Relaxed structures: R-3m RbYS2(0001) on Fm-3m CaS(100)

6 cells of RbYS2(0001) on 5 of CaS(100), with [11-20] along [011]; the film is strained by −0.7% and −4.5% in the plane and +1.8% along its normal. The learned potential PET-MAD placed the film on the substrate, for up to three pairs of terminations. DFT then relaxed up to 6 Å on each side of the interface, with the rest of the substrate held and the rest of the film rigid, and the same atoms of each slab alone.

The interface (35 Ca, 18 Rb, 71 S and 18 Y atoms), relaxed in r2SCAN+rVV10:
142
Lattice="4.0193 0 0 0 20.0965 0 0 0 57.6" pbc="T T F"
S 2.013 2.008 7.107
S 2.013 6.027 7.107
S 2.013 10.046 7.107
S 2.013 14.066 7.107
S 2.013 18.085 7.107
Ca 0.003 4.017 7.189
Ca 0.003 8.036 7.189
Ca 0.003 12.055 7.189
Ca 0.003 16.074 7.189
Ca 0.003 20.094 7.189
Ca 2.012 2.009 9.947
Ca 2.012 6.028 9.947
Ca 2.012 10.048 9.947
Ca 2.012 14.067 9.947
Ca 2.012 18.086 9.947
S 0.001 -0.001 9.982
S 0.001 4.019 9.982
S 0.001 8.038 9.982
S 0.001 12.057 9.982
S 0.001 16.076 9.982
Ca 0 0 12.805
S 2.01 2.01 12.805
Ca 0 4.019 12.805
S 2.01 6.029 12.805
Ca 0 8.039 12.805
S 2.01 10.048 12.805
Ca 0 12.058 12.805
S 2.01 14.068 12.805
Ca 0 16.077 12.805
S 2.01 18.087 12.805
S 0 0 15.647
Ca 2.01 2.01 15.647
S 0 4.019 15.647
Ca 2.01 6.029 15.647
S 0 8.039 15.647
Ca 2.01 10.048 15.647
S 0 12.058 15.647
Ca 2.01 14.068 15.647
S 0 16.077 15.647
Ca 2.01 18.087 15.647
Ca 0 0 18.489
S 2.01 2.01 18.489
Ca 0 4.019 18.489
S 2.01 6.029 18.489
Ca 0 8.039 18.489
S 2.01 10.048 18.489
Ca 0 12.058 18.489
S 2.01 14.068 18.489
Ca 0 16.077 18.489
S 2.01 18.087 18.489
Ca 2.008 2.002 21.348
S 4.018 4.015 21.31
Ca 2.008 6.034 21.329
S 4.018 8.042 21.336
S 4.018 12.055 21.336
Ca 2.008 14.064 21.329
S 4.018 16.082 21.309
Ca 2.008 18.096 21.348
S 4.018 0 21.359
Ca 2.008 10.049 21.352
Ca 4.017 4.036 24.056
Ca 4.017 8.013 24.122
Ca 4.017 12.086 24.123
Ca 4.017 16.061 24.057
Ca 4.017 0.001 24.176
S 2.007 2.03 24.235
S 2.007 6.016 24.177
S 2.008 10.049 24.242
S 2.007 14.082 24.177
S 2.007 18.068 24.234
Rb 1.992 3.313 27.834
Rb 1.992 10.035 27.847
Rb 1.993 16.775 27.823
S 4.001 2.256 29.894
S 1.992 5.625 29.885
S 4.001 8.952 29.896
S 1.992 12.326 29.885
S 4.002 15.665 29.875
S 1.991 19.036 29.884
Y 1.992 1.161 31.414
Y 4.001 4.544 31.398
Y 1.992 7.853 31.408
Y 4.001 11.242 31.402
Y 1.992 14.56 31.393
Y 4.001 17.942 31.396
S 4.001 0.086 32.932
S 1.992 3.428 32.922
S 4.001 6.784 32.932
S 1.992 10.125 32.922
S 4.001 13.491 32.921
S 1.992 16.826 32.914
Rb 4.001 2.362 35.271
Rb 1.992 5.711 35.271
Rb 4.001 9.061 35.271
Rb 1.992 12.41 35.271
Rb 4.001 15.759 35.271
Rb 1.992 19.109 35.271
S 1.991 1.232 37.63
S 4.001 4.581 37.63
S 1.991 7.931 37.63
S 4.001 11.28 37.63
S 1.991 14.63 37.63
S 4.001 17.979 37.63
Y 4.002 0.129 39.148
Y 1.992 3.479 39.148
Y 4.002 6.828 39.148
Y 1.992 10.177 39.148
Y 4.002 13.527 39.148
Y 1.992 16.876 39.148
S 4.002 2.374 40.666
S 1.992 5.724 40.666
S 4.002 9.073 40.666
S 1.992 12.423 40.666
S 4.002 15.772 40.666
S 1.992 19.122 40.666
Rb 1.992 1.245 43.022
Rb 4.001 4.595 43.022
Rb 1.992 7.944 43.022
Rb 4.001 11.294 43.022
Rb 1.992 14.643 43.022
Rb 4.001 17.992 43.022
S 3.999 0.151 45.351
S 1.989 3.519 45.354
S 3.999 6.85 45.351
S 1.989 10.217 45.354
S 3.999 13.549 45.351
S 1.989 16.916 45.354
Y 3.998 2.395 46.874
Y 1.989 5.775 46.883
Y 3.998 9.094 46.874
Y 1.989 12.474 46.883
Y 3.998 15.793 46.874
Y 1.989 19.173 46.883
S 1.992 1.312 48.384
S 3.999 4.676 48.392
S 1.992 8.011 48.384
S 3.999 11.375 48.392
S 1.992 14.71 48.384
S 3.999 18.073 48.392
Rb 1.991 3.571 50.469
Rb 1.991 10.27 50.469
Rb 1.991 16.969 50.469

The strained slab of R-3m RbYS2(0001) alone (18 Rb, 36 S and 18 Y atoms), relaxed in r2SCAN+rVV10:
72
Lattice="4.0193 0 0 0 20.0965 0 0 0 35.84" pbc="T T F"
Rb 1.988 3.365 6.641
Rb 1.989 10.063 6.641
Rb 1.989 16.764 6.641
S 3.998 2.27 8.66
S 1.989 5.643 8.659
S 3.998 8.968 8.661
S 1.989 12.341 8.659
S 3.998 15.667 8.66
S 1.989 19.041 8.659
Y 1.989 1.169 10.182
Y 3.999 4.555 10.177
Y 1.989 7.868 10.182
Y 3.999 11.254 10.178
Y 1.989 14.566 10.181
Y 3.998 17.953 10.178
S 3.999 0.1 11.701
S 1.989 3.436 11.691
S 3.999 6.798 11.701
S 1.989 10.135 11.692
S 3.999 13.498 11.701
S 1.989 16.834 11.691
Rb 4 2.366 14.046
Rb 1.991 5.716 14.046
Rb 4 9.065 14.046
Rb 1.991 12.414 14.046
Rb 4 15.764 14.046
Rb 1.991 19.113 14.046
S 1.99 1.236 16.405
S 4 4.586 16.405
S 1.99 7.935 16.405
S 4 11.285 16.405
S 1.99 14.634 16.405
S 4 17.983 16.405
Y 4.001 0.134 17.922
Y 1.991 3.483 17.922
Y 4.001 6.832 17.922
Y 1.991 10.182 17.922
Y 4.001 13.531 17.922
Y 1.991 16.881 17.922
S 4.001 2.379 19.441
S 1.991 5.728 19.441
S 4.001 9.078 19.441
S 1.991 12.427 19.441
S 4.001 15.777 19.441
S 1.991 19.126 19.441
Rb 1.991 1.25 21.797
Rb 4 4.599 21.797
Rb 1.991 7.949 21.797
Rb 4 11.298 21.797
Rb 1.991 14.647 21.797
Rb 4 17.997 21.797
S 3.998 0.156 24.125
S 1.988 3.523 24.129
S 3.998 6.854 24.125
S 1.988 10.222 24.129
S 3.998 13.553 24.125
S 1.988 16.921 24.129
Y 3.997 2.4 25.649
Y 3.997 9.099 25.649
Y 3.997 15.797 25.649
Y 1.988 5.78 25.658
Y 1.988 12.478 25.658
Y 1.988 19.177 25.658
S 1.991 1.317 27.159
S 3.998 4.68 27.166
S 1.991 8.015 27.159
S 3.998 11.379 27.166
S 1.991 14.714 27.159
S 3.998 18.078 27.166
Rb 1.99 3.576 29.243
Rb 1.99 10.275 29.243
Rb 1.99 16.974 29.243
